Relaxed structures: Fm-3m Ca(111) on Fd-3m Ge(111)

1 cell of Ca(111) on 1 of Ge(111), with [1-10] along [10-1]; the film is strained by +1.8% and +1.8% in the plane and −0.5% along its normal. The learned potential PET-MAD placed the film on the substrate, for up to three pairs of terminations. DFT then relaxed up to 6 Å on each side of the interface, with the rest of the substrate held and the rest of the film rigid, and the same atoms of each slab alone.

The interface (Ca4Ge14H), relaxed in r2SCAN+rVV10:
19
Lattice="4.0008 0 0 -2.0004 3.4648 0 0 0 48" pbc="T T F"
H 2.011 1.156 7.2
Ge 2.009 1.157 8.742
Ge 0.008 2.312 9.521
Ge 0.007 2.311 11.966
Ge 0.007 0.001 12.788
Ge 0 0 15.237
Ge 2 1.155 16.054
Ge 2 1.155 18.504
Ge 0 2.31 19.321
Ge 0 2.31 21.771
Ge 0 0 22.587
Ge 3.995 0.001 25.041
Ge 1.993 1.157 25.854
Ge 1.992 1.161 28.314
Ge -0.011 2.318 29.261
Ca 3.985 0.012 31.255
Ca -0.021 2.442 34.47
Ca 1.975 1.305 37.694
Ca -0.028 0.159 40.814

The slab of Fd-3m Ge(111) alone (Ge14H), relaxed in r2SCAN+rVV10:
15
Lattice="4.0008 0 0 -2.0004 3.4648 0 0 0 35.84" pbc="T T F"
H 2.011 1.156 6.922
Ge 2.009 1.157 8.463
Ge 0.008 2.312 9.243
Ge 0.007 2.311 11.688
Ge 0.007 0.001 12.51
Ge 0 0 14.959
Ge 2 1.155 15.776
Ge 2 1.155 18.226
Ge 0 2.31 19.042
Ge 0 2.31 21.492
Ge 0 0 22.309
Ge -1.993 3.462 24.773
Ge 2.005 1.154 25.578
Ge 1.973 1.173 28.062
Ge -0.032 2.331 28.804

The strained slab of Fm-3m Ca(111) alone (Ca4), relaxed in r2SCAN+rVV10:
4
Lattice="4.0008 0 0 -2.0004 3.4648 0 0 0 22.4" pbc="T T F"
Ca -0.03 0.166 6.503
Ca -0.029 2.491 9.603
Ca 1.97 1.333 12.777
Ca -0.033 0.187 15.897
